Relaxed surfaces of CoNiPt (P2/m)

Miller indices refer to the conventional cell with roughly a = 4.5 Å, b = 2.6 Å, c = 6.4 Å, beta = 90.5°. A slab's termination, or an adsorbate's site, needn't be the most stable one. Unless it was free, the lattice is the bulk crystal's, which may come from another functional.

A (001) slab (4 Co, 4 Ni and 4 Pt atoms, net moment 12.8 μB), relaxed in r2SCAN:
12
Lattice="2.6556 0 0 0 4.4011 0 0 0 24.8143" pbc="T T F"
Pt 1.328 0.718 7.124
Ni 0 2.918 7.202
Co 0 0.003 9.211
Co 1.328 2.221 9.199
Ni 0 1.509 11.222
Pt 1.328 3.688 11.324
Pt 1.328 1.032 13.49
Ni 0 3.211 13.593
Co 0 0.316 15.603
Co 1.328 2.499 15.616
Ni 0 1.803 17.613
Pt 1.328 4.002 17.69

A (001) slab with O added as an adsorbate (16 Co, 16 Ni, 1 O and 16 Pt atoms, net moment 51.1 μB), relaxed in r2SCAN with the first 24 atoms held:
49
Lattice="5.3111 4.4011 0 -5.3111 4.4011 0 0 0 24.8143" pbc="T T F"
Pt -3.983 5.119 5.874
Pt -1.328 5.119 5.874
Pt 1.328 5.119 5.874
Pt 3.983 5.119 5.874
Ni -2.656 2.918 5.952
Ni 0 2.918 5.952
Ni 2.656 2.918 5.952
Ni 0 7.319 5.952
Co -1.328 2.221 7.949
Co 1.328 2.221 7.949
Co -1.328 6.622 7.949
Co 1.328 6.622 7.949
Co 0 0.003 7.961
Co -2.656 4.404 7.961
Co 0 4.404 7.961
Co 2.656 4.404 7.961
Ni 0 1.509 9.972
Ni -2.656 5.91 9.972
Ni 0 5.91 9.972
Ni 2.656 5.91 9.972
Pt -3.983 3.688 10.074
Pt -1.328 3.688 10.074
Pt 1.328 3.688 10.074
Pt 3.983 3.688 10.074
Pt -3.986 5.426 12.237
Pt -1.328 5.43 12.231
Pt 1.33 5.426 12.237
Ni -2.652 3.203 12.339
Ni -0.004 3.203 12.339
Ni 2.653 3.207 12.343
Pt 3.983 5.423 12.254
Ni 0.002 7.608 12.343
Co -2.658 4.715 14.337
Co 0.003 4.715 14.337
Co -0.006 0.31 14.365
Co -1.328 2.498 14.379
Co 1.306 2.494 14.361
Co 2.661 4.712 14.365
Co -1.328 6.902 14.355
Co 1.349 6.895 14.361
Ni -2.668 6.206 16.323
Ni 0.012 6.206 16.323
Pt -3.964 4.013 16.422
Pt -1.328 4.047 16.411
Pt 1.308 4.013 16.422
Ni 0.035 1.829 16.468
Pt 3.983 3.914 16.478
Ni 2.621 6.23 16.468
O -1.328 1.251 17.587

A (001) slab with O added as an adsorbate (16 Co, 16 Ni, 1 O and 16 Pt atoms, net moment 51.1 μB), relaxed in r2SCAN with the first 24 atoms held:
49
Lattice="5.3111 4.4011 0 -5.3111 4.4011 0 0 0 24.8143" pbc="T T F"
Pt -3.983 5.119 5.874
Pt -1.328 5.119 5.874
Pt 1.328 5.119 5.874
Pt 3.983 5.119 5.874
Ni -2.656 2.918 5.952
Ni 0 2.918 5.952
Ni 2.656 2.918 5.952
Ni 0 7.319 5.952
Co -1.328 2.221 7.949
Co 1.328 2.221 7.949
Co -1.328 6.622 7.949
Co 1.328 6.622 7.949
Co 0 0.003 7.961
Co -2.656 4.404 7.961
Co 0 4.404 7.961
Co 2.656 4.404 7.961
Ni 0 1.509 9.972
Ni -2.656 5.91 9.972
Ni 0 5.91 9.972
Ni 2.656 5.91 9.972
Pt -3.983 3.688 10.074
Pt -1.328 3.688 10.074
Pt 1.328 3.688 10.074
Pt 3.983 3.688 10.074
Pt -3.982 5.417 12.241
Pt -1.328 5.427 12.227
Pt 1.327 5.417 12.241
Pt 3.983 5.427 12.241
Ni -2.655 3.198 12.338
Ni 0 3.198 12.338
Ni 2.654 3.2 12.341
Ni 0.001 7.601 12.341
Co -2.632 4.702 14.347
Co -0.024 4.702 14.347
Co -1.328 6.901 14.34
Co 0.001 0.322 14.358
Co -1.328 2.505 14.358
Co 1.294 2.473 14.368
Co 2.654 4.724 14.358
Co 1.362 6.874 14.368
Ni -2.66 6.191 16.321
Ni 0.005 6.191 16.321
Pt -3.996 3.98 16.41
Pt 1.341 3.98 16.41
Pt 3.983 3.952 16.414
Ni 0.055 1.755 16.463
Pt -1.328 4.073 16.487
Ni 2.6 6.156 16.463
O -1.328 2.329 17.562
